Relaxed structures: amorphous SiO2/HfO2 with an oxide layer of 50% Mg and 50% Ta

Each slab has the added oxide between SiO2 below and HfO2 above. Learned potentials melted, quenched and relaxed it. DFT then relaxed only its middle, for up to 12 steps.

A slab (Hf24Mg4O110Si24Ta4), relaxed in r2SCAN:
166
Lattice="10.5 0 0 0 10.5 0 0 0 29" pbc="T T F"
O 3.287 2.171 5.339
O 3.533 9.895 5.283
O 1.272 0.677 5.372
O 3.229 7.18 5.633
O 9.991 2.781 5.726
O 2.45 4.68 5.85
Si 2.821 0.724 5.886
O 5.011 3.895 6.027
O 9.232 0.253 6.075
Si 0.002 1.269 6.133
O 7.404 2.807 6.183
Si 3.462 3.5 6.246
Si 3.416 8.642 6.314
Si 2.376 6.126 6.544
Si 8.826 3.444 6.654
O 0.836 6.633 6.706
O 8.62 5.064 6.753
Si 6.089 3.212 7.03
O 1.993 8.897 7.11
O 4.726 8.61 7.247
O 7.237 9.408 7.201
O 6.768 6.92 7.447
Si 8.752 9.887 7.375
O 3.221 0.674 7.492
O 9.786 8.64 7.547
Si 0.744 7.982 7.636
O 0.48 1.343 7.693
O 3.233 3.182 7.845
O 5.498 1.942 7.852
Si 7.53 5.58 7.869
Si 6.188 8.374 7.865
O 6.457 4.384 8.082
O 3.021 6.167 8.059
O 9.069 2.975 8.196
Si 3.953 1.817 8.394
O 8.807 0.345 8.694
Si 9.789 1.639 8.753
O 1.113 7.568 9.16
O 8.188 5.87 9.329
Si 2.263 6.446 9.476
O 6.242 8.4 9.47
O 3.723 1.596 9.926
O 10.452 1.962 10.197
O 1.497 5.306 10.421
O 3.228 6.842 10.763
O 4.528 9.757 10.801
Si 8.352 5.64 10.907
Si 5.898 8.953 10.94
O 9.207 4.291 11.101
Si 3.844 0.661 11.248
Si 9.725 2.828 11.422
O 9.125 6.916 11.531
O 7.114 9.908 11.452
O 8.512 1.784 11.694
O 6.956 5.478 11.755
Si 2.123 6.079 11.763
O 2.479 0.42 11.971
O 5.774 7.779 12.042
O 9.902 9.393 12.013
Mg 0.67 0.5 12.064
O 4.963 1.456 12.121
O 1.146 7.269 12.282
Si 10.144 7.824 12.4
O 0.319 2.765 12.59
Ta 8.252 0.186 12.749
Si 6.27 6.486 12.844
O 2.563 5.139 12.979
Si 5.392 1.3 13.64
O 9.924 0.727 13.714
O 7.042 1.272 13.815
O 5.106 5.938 13.828
O 7.404 6.797 13.975
O 9.811 7.651 14.021
O 7.779 9.38 14.077
O 4.75 10.44 14.232
O 5.169 2.652 14.47
Si 2.173 4.615 14.484
Ta 0.036 2.341 14.598
O 1.963 3.008 14.642
Si 8.302 7.983 14.582
O 8.975 3.202 14.958
O 0.84 5.264 15.042
Mg 7.005 3.041 15.08
O 3.485 4.873 15.503
O 5.109 7.98 15.596
O 2.325 8.615 15.705
Ta 3.871 9.562 15.72
Ta 5.046 6.107 15.777
O 6.477 4.809 15.888
Mg 4.142 2.715 16.01
Mg 10.167 6.405 15.976
O 0.471 1.29 16.078
O 8.464 7.859 16.167
O 3.368 0.863 16.324
O 5.96 2.704 17.373
O 8.991 5.826 17.518
O 3.675 6.345 17.509
O 0.983 6.513 17.549
Hf 1.804 1.448 17.566
O 0.824 3.313 17.619
O 6.257 6.611 17.555
O 3.892 9.249 17.625
O 6.253 10.076 17.589
O 8.522 2.919 17.743
O 3.312 3.117 17.702
Hf 7.376 4.656 17.811
O 8.751 10.08 17.814
Hf 7.396 8.402 17.887
O 1.254 9.981 17.888
Hf 2.123 8.198 17.956
Hf 7.423 1.195 18.138
Hf 2.106 4.806 18.056
Hf 4.713 2.869 19.15
Hf 9.984 3.094 19.201
O 5.873 4.616 19.159
Hf 9.985 6.43 19.204
Hf 4.856 6.503 19.199
Hf 4.835 9.996 19.229
Hf 10.171 10.035 19.226
O 0.61 1.379 19.294
O 0.599 8.171 19.404
O 5.923 8.266 19.431
O 3.413 1.122 19.469
O 8.566 8.049 19.515
O 5.97 1.239 19.552
O 0.695 4.817 19.556
O 3.384 4.763 19.649
O 8.659 1.246 19.731
O 8.572 4.709 19.691
O 3.323 8.049 19.653
O 4.512 2.94 21.304
O 9.764 2.934 21.32
O 4.513 6.441 21.3
O 9.764 6.436 21.32
O 4.511 9.942 21.303
O 9.762 9.933 21.317
O 1.986 2.94 21.502
O 7.238 2.942 21.509
O 1.984 6.439 21.497
O 7.24 6.444 21.509
O 1.984 9.937 21.499
O 7.236 9.946 21.51
Hf 3.103 1.189 21.785
Hf 8.354 1.192 21.804
Hf 3.102 4.691 21.784
Hf 8.355 4.692 21.805
Hf 3.102 8.189 21.782
Hf 8.354 8.195 21.803
Hf 0.524 2.936 22.899
Hf 5.764 2.943 22.892
Hf 0.522 6.437 22.899
Hf 5.764 6.444 22.889
Hf 0.522 9.935 22.897
Hf 5.763 9.945 22.892
O 1.674 1.186 23.316
O 4.473 1.196 23.26
O 6.915 1.196 23.326
O 9.732 1.186 23.273
O 1.67 4.691 23.317
O 4.472 4.697 23.258
O 6.912 4.694 23.321
O 9.727 4.685 23.277
O 1.671 8.184 23.317
O 4.472 8.194 23.256
O 6.912 8.195 23.322
O 9.727 8.193 23.276

A slab (Hf24Mg4O110Si24Ta4), relaxed in r2SCAN:
166
Lattice="10.5 0 0 0 10.5 0 0 0 29" pbc="T T F"
O 6.418 1.572 5.39
O 6.151 4.342 5.416
O 4.098 6.416 5.391
O 1.29 6.825 5.436
O 9.166 7.465 5.536
O 8.534 3.008 5.563
O 7.341 9.453 5.697
O 0.769 2.7 5.962
Si 6.956 3.012 5.96
O 10.021 4.987 6.025
Si 5.498 5.743 6.024
O 6.619 6.899 5.968
O 4.811 10.078 5.955
Si 6.309 0.128 6.15
Si 2.75 7.057 6.13
Si 10.364 6.546 6.166
Si 7.791 7.989 6.25
O 2.642 0.963 6.42
Si 9.867 3.431 6.371
O 2.774 8.665 6.361
Si 3.431 10.082 6.784
Si 2.055 2.389 6.918
O 3.116 3.634 6.939
O 5.06 5.32 7.53
O 2.64 6.227 7.524
O 6.863 2.955 7.593
O 6.517 0.387 7.735
O 10.346 6.828 7.777
O 9.66 3.035 7.945
Si 3.524 4.917 7.883
O 8.091 8.083 7.858
O 3.594 10.123 8.39
O 1.585 2.335 8.477
Si 6.589 1.735 8.62
Si 9.029 7.041 8.697
O 8.13 5.674 8.871
Si 0.3 3.116 9.096
O 5.082 1.58 9.325
Mg 1.562 6.15 9.342
O 0.576 4.588 9.541
O 3.406 4.933 9.523
Si 4.246 0.218 9.748
O 7.625 1.677 9.849
O 5.925 4.836 10.101
O 9.494 7.571 10.116
O 5.165 9.462 10.195
O 10.365 2.091 10.251
Si 7.239 5.75 10.257
O 6.762 7.294 10.558
O 1.578 7.489 10.584
Si 4.481 4.745 10.831
O 3.176 0.559 10.95
Si 6.301 8.759 11.099
O 7.505 9.854 11.15
Si 7.536 0.959 11.319
Si 0.171 7.62 11.306
O 4.262 3.229 11.35
O 8.142 5.055 11.402
Si 10.241 2.101 11.812
O 6.186 1.524 12.045
O 4.406 5.687 12.124
O 8.862 1.347 12.172
O 10.405 6.215 12.212
O 10.482 8.844 12.263
Si 2.627 0.731 12.483
O 1.148 1.598 12.536
O 10.17 3.585 12.52
Si 9.343 5.054 12.48
Si 5.009 2.496 12.592
O 5.707 8.624 12.598
O 3.76 1.668 13.315
O 2.478 10.02 13.463
O 5.571 3.559 13.665
Mg 0.974 8.957 13.823
O 8.662 5.102 13.927
O 8.034 8.263 14.046
Hf 4.694 5.32 14.161
Mg 0.564 2.709 14.313
O 6.754 0.233 14.37
O 2.727 5.102 14.353
Ta 6.266 8.916 14.386
O 5.403 7.09 14.865
O 9.359 1.882 15.024
O 10.095 9.565 15.059
O 2.313 7.723 15.206
O 4.456 9.601 15.257
O 0.34 4.325 15.374
O 1.519 1.471 15.519
Hf 7.286 1.701 15.602
Ta 1.527 5.858 15.573
O 10.268 6.801 15.551
Ta 8.946 4.853 15.845
Ta 8.852 8.189 15.772
Hf 3.418 0.97 15.935
Si 3.427 8.589 16.028
O 5.229 1.942 16.114
O 7.562 3.635 16.056
O 7.832 6.417 16.135
O 4.937 4.913 16.226
Hf 10.232 0.651 16.325
O 7.01 8.691 16.306
O 2.653 9.752 16.916
Hf 5.958 6.64 17.024
O 8.248 0.855 17.078
O 2.252 5.469 17.167
O 4.165 7.797 17.242
O 9.674 9.056 17.378
O 3.163 1.904 17.718
O 9.428 5.082 17.651
Hf 5.195 3.384 17.761
O 0.012 1.664 18.118
O 6.462 4.941 18.198
O 6.565 2.228 18.582
O 6.832 7.296 18.734
O 1.44 7.445 18.938
Hf 8.437 1.752 19.023
Hf 3.069 8.792 19.002
Hf 1.746 1.853 19.139
Hf 8.15 5.492 19.141
Hf 2.474 5.381 19.211
Hf 10.401 8.764 19.177
O 4.02 3.997 19.307
O 1.484 10.167 19.314
O 1.374 3.739 19.448
O 4.512 10.027 19.579
O 8.904 3.574 19.685
O 3.876 6.988 19.696
O 9.334 7.09 19.701
Mg 6.332 8.855 19.741
O 9.119 10.431 19.71
O 2.681 1.771 21.276
O 7.931 1.771 21.279
O 2.681 5.273 21.276
O 7.931 5.272 21.278
O 2.682 8.771 21.276
O 7.932 8.77 21.278
O 5.21 1.77 21.474
O 10.459 1.768 21.478
O 5.21 5.269 21.473
O 10.459 5.268 21.476
O 5.21 8.771 21.472
O 10.46 8.769 21.475
Hf 4.099 0.021 21.76
Hf 9.348 0.017 21.763
Hf 4.098 3.521 21.759
Hf 9.347 3.518 21.764
Hf 4.097 7.02 21.758
Hf 9.347 7.018 21.763
Hf 1.435 1.768 22.863
Hf 6.684 1.769 22.863
Hf 1.435 5.267 22.863
Hf 6.684 5.269 22.863
Hf 1.436 8.767 22.862
Hf 6.683 8.77 22.862
O 2.732 0.02 23.232
O 7.98 0.019 23.236
O 2.73 3.52 23.231
O 7.98 3.521 23.237
O 2.731 7.02 23.234
O 7.98 7.02 23.238
O 0.29 0.017 23.288
O 5.539 0.021 23.285
O 0.289 3.518 23.291
O 5.539 3.521 23.287
O 0.291 7.018 23.288
O 5.539 7.021 23.285

A slab (Hf24Mg4O110Si24Ta4), relaxed in r2SCAN:
166
Lattice="10.5 0 0 0 10.5 0 0 0 29" pbc="T T F"
O 2.559 4.74 5.306
O 4.433 6.752 5.32
O 5.259 4.156 5.376
O 10.474 4.151 5.643
Si 4.066 5.213 5.754
O 2.59 8.597 5.753
O 5.133 9.379 5.816
O 5.955 1.586 5.861
O 10.284 9.016 6.031
O 7.864 3.404 6.054
Si 6.244 3.152 6.24
Si 4.122 8.143 6.159
Si 1.242 4.993 6.258
O 0.971 6.608 6.289
O 7.634 10.082 6.317
Si 6.064 0.06 6.474
Si 1.165 8.214 6.46
Si 9.262 3.897 6.718
Si 8.955 9.348 6.956
O 3.843 5.244 7.353
O 9.126 5.378 7.36
O 8.441 7.936 7.53
O 5.896 3.523 7.786
O 1.379 4.453 7.809
O 4.256 7.725 7.757
O 9.848 2.943 7.933
O 5.434 0.229 7.974
O 1.408 8.662 7.993
O 6.817 6.023 8.134
Si 8.358 6.497 8.21
O 9.446 10.3 8.17
Si 3.867 6.323 8.547
Si 6.134 4.733 8.847
Si 0.545 3.571 8.907
O 2.57 6.651 9.365
Si 5.925 0.176 9.515
O 4.856 5.547 9.531
Si 1.611 7.948 9.454
O 7.383 10.006 9.634
O 1.389 2.482 9.739
Si 8.945 10.417 9.678
O 8.645 6.427 9.783
O 10.47 4.581 10.014
O 0.402 7.245 10.2
O 9.178 1.395 10.298
O 6.029 1.618 10.265
O 6.593 4.203 10.305
O 2.256 9.083 10.381
O 4.971 9.805 10.482
Si 9.966 5.998 10.652
O 9.708 9.441 10.691
Si 1.613 2.361 11.355
O 2.152 0.856 11.582
Si 5.765 4.803 11.661
Si 6.258 1.989 11.826
Si 2.19 9.773 11.829
Si 9.251 1.696 11.895
O 2.632 3.448 11.92
Si 5.102 9.697 12.096
O 0.148 2.506 12.168
O 4.393 5.536 12.176
O 6.936 5.784 12.18
O 9.803 5.878 12.207
O 7.789 2.256 12.27
Si 9.863 9.396 12.315
O 5.492 3.303 12.353
O 5.927 8.423 12.568
O 3.576 9.357 12.624
O 5.539 0.719 12.686
O 0.932 9.193 12.654
O 9.411 0.377 12.822
O 8.881 8.308 12.907
Mg 4.369 7.298 13.348
Ta 7.495 7.09 13.428
Ta 3.045 4.565 13.516
Mg 10.286 5.425 14.021
O 1.343 4.261 14.118
O 2.826 6.384 14.055
O 2.37 1.486 14.373
Mg 4.292 1.689 14.445
O 5.848 6.462 14.448
Mg 0.572 2.495 14.46
O 9.32 3.571 14.609
O 8.459 6.055 14.665
O 4.044 3.694 14.815
O 7.201 8.392 14.949
O 0.418 6.823 15.486
O 4.351 8.136 15.473
Si 5.87 7.66 15.601
O 1.922 9.265 15.625
O 6.38 3.998 15.885
Hf 2.34 7.403 15.928
O 9.434 9.47 15.933
O 0.238 1.334 16.016
Ta 8.204 4.116 16.011
O 4.415 0.643 16.115
Hf 2.181 0.604 16.155
Hf 9.186 7.526 16.229
Ta 9.054 0.569 16.786
O 7.136 0.335 17.029
Hf 4.416 4.016 16.986
O 3.101 5.582 16.985
O 2.887 2.541 17.129
O 8.818 5.498 17.11
O 6.445 7.384 17.07
O 8.705 2.655 17.154
Hf 5.371 0.57 17.831
O 5.633 2.611 17.972
O 2.273 7.763 17.975
O 9.565 7.674 18.07
O 2.489 0.119 18.267
O 5.67 5.164 18.395
O 9.582 0.534 18.48
O 0.478 4.48 18.718
O 4.881 9.165 18.715
Hf 2.254 5.635 18.95
Hf 5.873 7.099 18.933
Hf 2.599 2.176 19.082
O 3.473 4.012 19.116
Hf 9.485 5.967 19.104
Hf 9.413 2.558 19.186
O 8.189 4.236 19.348
Hf 2.981 8.975 19.32
Hf 6.33 3.582 19.589
O 4.301 1.376 19.733
O 7.629 6.818 19.75
O 3.968 6.917 19.737
O 0.746 1.933 19.783
O 7.585 1.882 19.768
O 0.78 6.748 19.824
O 2.466 0.07 21.37
O 5.965 0.07 21.369
O 9.468 0.07 21.37
O 2.465 5.321 21.368
O 5.966 5.321 21.368
O 9.467 5.321 21.367
O 2.466 2.595 21.562
O 5.966 2.596 21.564
O 9.464 2.596 21.561
O 2.465 7.847 21.56
O 5.966 7.847 21.563
O 9.465 7.846 21.561
Hf 0.714 1.481 21.851
Hf 4.215 1.481 21.852
Hf 7.715 1.481 21.853
Hf 0.715 6.731 21.85
Hf 4.215 6.732 21.85
Hf 7.715 6.732 21.851
Hf 2.466 4.067 22.951
Hf 5.966 4.067 22.951
Hf 9.466 4.068 22.951
Hf 2.466 9.317 22.952
Hf 5.967 9.317 22.953
Hf 9.467 9.317 22.953
O 0.717 0.111 23.327
O 4.216 0.111 23.328
O 7.715 0.11 23.327
O 0.715 5.362 23.325
O 4.215 5.361 23.325
O 7.718 5.361 23.324
O 0.715 2.92 23.374
O 4.216 2.92 23.377
O 7.715 2.919 23.38
O 0.716 8.169 23.376
O 4.215 8.169 23.376
O 7.716 8.169 23.378

A slab (Hf24Mg4O110Si24Ta4), relaxed in r2SCAN:
166
Lattice="10.5 0 0 0 10.5 0 0 0 29" pbc="T T F"
O 8.712 0.802 5.292
O 0.924 1.578 5.406
O 3.072 6.178 5.447
O 3.571 0.845 5.459
O 9.361 3.34 5.534
O 2.744 3.464 5.547
O 8.337 8.736 5.733
O 6.132 10.405 5.69
Si 9.87 1.815 5.871
O 0.664 5.128 5.855
O 8.807 6.131 5.943
O 4.128 8.732 5.917
Si 2.43 1.911 5.975
Si 7.721 10.218 6.035
Si 2.249 4.91 6.096
Si 4.583 10.281 6.216
Si 9.651 4.77 6.277
Si 3.612 7.319 6.504
Si 8.448 7.494 6.773
O 4.711 6.505 7.382
O 9.931 1.533 7.475
O 7.008 7.413 7.467
O 2.352 7.602 7.513
O 2.51 1.845 7.603
O 7.852 10.403 7.648
O 2.392 4.998 7.721
O 4.439 0.126 7.819
O 9.295 4.494 7.85
O 7.606 2.42 8.144
O 9.434 7.773 8.051
O 6.715 4.896 8.232
Si 6.062 6.389 8.242
Si 8.604 1.15 8.328
Si 3.667 1.329 8.621
Si 7.96 3.932 8.602
Si 2.115 6.365 8.552
O 4.771 2.489 8.997
O 0.719 6.52 9.29
Si 10.269 7.864 9.437
O 0.76 9.194 9.465
O 3.231 6.465 9.735
O 2.96 0.409 9.774
O 9.023 0.784 9.824
O 5.948 6.821 9.797
O 8.252 3.976 10.206
Si 4.473 3.234 10.504
Si 1.828 9.92 10.483
O 0.388 3.972 10.618
O 2.921 3.69 10.689
O 9.396 7.693 10.736
O 5.398 4.515 10.915
Si 5.699 6.113 11.226
Si 2.944 7.021 11.225
O 2.532 8.575 11.245
Si 8.507 0.92 11.325
Si 9.424 3.804 11.287
O 6.913 0.932 11.39
Si 1.695 4.305 11.519
O 1.186 0.371 11.55
O 4.582 2.078 11.632
O 9.322 2.26 11.91
O 1.956 5.87 11.884
O 4.398 6.841 12.003
Mg 8.768 6.801 12.235
O 6.822 6.526 12.301
O 9.011 10.265 12.32
O 9.35 4.824 12.533
Mg 0.624 1.499 12.85
Ta 5.575 1.059 12.871
O 1.277 3.521 12.979
O 5.532 9.732 13.555
Mg 5.761 7.63 13.731
O 6.827 2.111 13.772
Si 9.316 9.77 13.798
O 9.117 8.168 13.856
O 0.394 10.191 14.068
O 4.252 1.256 14.263
Ta 0.048 4.388 14.328
O 0.505 6.159 14.279
O 9.382 2.766 14.764
O 8.519 0.158 14.896
O 2.84 9.519 14.899
O 8.807 5.322 15.038
O 6.303 6.29 15.123
Ta 7.815 1.891 15.402
Si 1.332 9.787 15.377
Ta 4.576 10.184 15.399
Si 7.311 5.187 15.623
Hf 9.751 7.173 15.583
O 5.302 8.44 15.671
O 6.718 3.701 15.856
O 6.204 0.725 15.968
O 0.927 4.172 15.953
O 0.719 8.447 16.08
O 1.29 0.581 16.308
O 8.159 7.942 16.378
Hf 6.428 7.546 17.121
O 7.496 5.599 17.254
O 4.239 10.302 17.344
O 7.832 2.078 17.402
O 10.025 6.17 17.548
O 5.006 5.918 17.762
O 5.024 2.549 17.854
Hf 0.824 4.501 17.926
Hf 6.194 0.797 18.034
O 10.494 2.542 17.99
Hf 6.11 4.228 18.027
O 9.686 9.682 17.995
O 6.637 9.376 18.091
Hf 0.708 0.525 18.208
Mg 0.627 7.832 18.197
O 1.921 6.343 18.391
O 1.794 9.257 18.628
O 2.551 4.003 18.764
O 2.386 1.06 19.249
Hf 3.621 5.99 19.243
Hf 8.75 6.001 19.232
O 7.367 7.399 19.181
Hf 3.558 9.692 19.231
Hf 8.896 2.44 19.269
O 7.602 4.139 19.343
Hf 8.357 9.305 19.348
Hf 3.677 2.517 19.37
O 7.605 0.788 19.524
O 10.138 4.402 19.706
O 4.35 7.85 19.655
O 4.9 0.763 19.779
O 4.876 4.307 19.796
O 9.89 7.713 19.799
O 10.115 0.888 19.906
O 3.609 2.54 21.429
O 8.863 2.559 21.428
O 3.614 6.03 21.434
O 8.866 6.058 21.427
O 8.861 9.547 21.436
O 3.608 9.553 21.438
O 6.138 2.55 21.616
O 0.886 2.552 21.63
O 6.139 6.046 21.618
O 0.893 6.052 21.627
O 0.887 9.549 21.642
O 6.133 9.551 21.632
Hf 5.017 0.801 21.918
Hf 10.274 0.802 21.921
Hf 5.018 4.296 21.912
Hf 10.274 4.304 21.914
Hf 5.025 7.795 21.916
Hf 10.274 7.799 21.925
Hf 2.358 2.548 23.017
Hf 7.602 2.554 23.008
Hf 2.357 6.044 23.019
Hf 7.607 6.049 23.009
Hf 2.358 9.547 23.026
Hf 7.605 9.551 23.017
O 3.648 0.801 23.394
O 6.455 0.807 23.441
O 8.894 0.808 23.383
O 1.204 4.302 23.446
O 3.647 4.287 23.389
O 6.453 4.3 23.438
O 8.894 4.308 23.379
O 3.649 7.791 23.383
O 6.458 7.797 23.44
O 8.897 7.8 23.392
O 1.207 0.802 23.451
O 1.209 7.794 23.456

A slab (Hf24Mg4O110Si24Ta4), relaxed in r2SCAN:
166
Lattice="10.5 0 0 0 10.5 0 0 0 29" pbc="T T F"
O 4.519 5.859 5.221
O 4.384 8.617 5.323
O 6.736 7.377 5.36
O 4.951 3.143 5.556
O 8.844 5.83 5.699
Si 5.155 7.275 5.744
O 5.227 0.574 5.758
O 8.979 3.137 5.897
O 2.621 10.382 6.01
O 0.638 4.596 6.155
Si 4.517 4.554 6.212
Si 4.161 9.939 6.23
Si 8.043 7.101 6.295
O 8.569 0.456 6.404
Si 9.541 4.578 6.414
O 9.036 8.365 6.357
O 1.422 2.11 6.465
Si 5.426 1.963 6.573
Si 8.461 1.982 6.919
O 3.075 4.313 6.906
Si 1.598 0.597 7.046
Si 1.624 3.633 7.019
O 6.899 2.22 7.138
Si 9.264 9.726 7.194
O 0.322 10.137 7.238
O 5.689 4.797 7.319
O 5.017 7.252 7.371
O 7.51 6.721 7.793
O 4.508 1.939 7.927
O 4.37 9.854 7.869
O 9.303 4.631 8.048
Si 6.006 6.187 8.092
O 9.339 2.092 8.301
O 2.257 0.732 8.524
O 1.1 3.578 8.572
Si 3.866 0.668 8.71
O 8.564 9.489 8.661
Si 10.008 3.449 8.933
O 5.678 6.06 9.638
O 6.683 10.284 10.119
Si 8.076 9.466 10.18
O 4.201 0.549 10.267
O 9.809 3.55 10.528
O 7.901 7.917 10.558
Si 5.52 0.199 11.134
Si 5.218 6.079 11.169
O 9.002 10.215 11.294
O 4.085 7.218 11.431
O 4.681 4.591 11.563
O 9.002 5.782 11.653
O 7.475 3.629 11.795
Si 8.977 4.183 11.771
Si 7.971 7.025 11.914
O 5.886 1.514 11.966
O 6.479 6.378 12.121
O 5.305 9.478 12.166
Ta 5.668 3.292 12.546
Si 4.14 8.422 12.519
O 2.768 9.285 12.582
Si 9.541 10.323 12.804
O 10.257 1.303 12.964
O 8.369 7.915 13.131
O 0.222 9.271 13.092
O 9.695 3.825 13.26
O 4.317 2.78 13.794
Si 1.662 9.341 13.772
O 4.447 7.816 13.99
O 8.47 10.312 14.039
Si 10.25 2.481 14.051
O 6.46 3.809 14.183
O 1.792 0.153 14.737
O 1.905 8.029 14.676
O 1.148 2.704 14.886
Mg 8.139 4.134 15.017
Mg 8.303 7.992 14.981
O 9.055 2.26 15.182
Si 3.375 7.538 15.219
O 8.366 6.026 15.358
O 6.444 1.206 15.501
Hf 5.221 2.808 15.589
Mg 1.964 4.643 15.706
O 3.262 6.033 15.659
Ta 8.245 0.508 15.829
O 3.964 1.034 15.885
Mg 5.3 10.053 15.9
Ta 2.192 1.403 16.11
O 0.051 4.773 16.212
O 7.202 9.242 16.184
O 10.116 7.602 16.31
O 3.871 8.692 16.274
O 9.987 10.332 16.337
O 3.287 3.323 16.402
Si 9.589 6.082 16.384
O 6.923 3.764 16.582
O 1.982 0.02 17.576
Hf 0.108 9.07 17.743
O 7.986 0.611 17.799
O 1.451 2.44 17.891
O 9.088 5.675 17.904
O 5.217 10.35 17.991
O 5.244 2.55 18.117
O 1.807 5.049 18.128
O 1.796 7.933 18.122
O 5.19 5.009 18.168
O 5.337 7.856 18.234
Hf 3.555 9.024 18.308
O 8.686 3.06 18.413
Ta 6.804 3.813 18.44
Hf 0 4.033 18.413
O 8.782 8.374 18.374
Hf 6.94 9.2 18.409
Hf 3.489 3.927 18.462
O 10.38 0.099 19.279
Hf 1.626 1.172 19.535
Hf 5.18 1.124 19.627
Hf 8.69 1.32 19.579
O 7.141 5.324 19.626
Hf 1.756 6.514 19.643
Hf 5.278 6.462 19.647
Hf 8.841 6.741 19.653
O 3.38 0.048 19.753
O 10.498 5.319 19.927
O 3.498 5.358 19.941
O 6.956 0.046 19.963
O 3.39 2.575 19.988
O 3.517 7.848 20.047
O 0.051 2.561 20.068
O 6.857 2.583 20.056
O 0.071 7.839 20.08
O 7.009 7.812 20.098
O 1.736 6.695 21.727
O 5.23 6.69 21.731
O 8.728 6.691 21.728
O 1.74 1.438 21.752
O 5.232 1.436 21.753
O 8.727 1.436 21.754
O 1.736 3.965 21.937
O 5.232 3.963 21.947
O 8.732 3.962 21.942
O 1.739 9.222 21.925
O 5.241 9.22 21.928
O 8.736 9.22 21.926
Hf 3.484 2.847 22.239
Hf 6.981 2.849 22.24
Hf 10.485 2.85 22.234
Hf 3.488 8.102 22.207
Hf 6.987 8.101 22.209
Hf 10.487 8.105 22.205
Hf 1.739 0.181 23.329
Hf 5.239 0.181 23.332
Hf 8.737 0.18 23.331
Hf 1.736 5.443 23.316
Hf 5.232 5.443 23.323
Hf 8.734 5.443 23.318
O 3.486 1.475 23.713
O 6.981 1.477 23.715
O 10.486 1.476 23.704
O 3.482 6.735 23.684
O 6.981 6.735 23.686
O 10.483 6.735 23.677
O 3.49 9.531 23.743
O 6.991 9.532 23.748
O 10.488 9.533 23.743
O 3.481 4.293 23.759
O 6.984 4.295 23.758
O 10.486 4.295 23.752
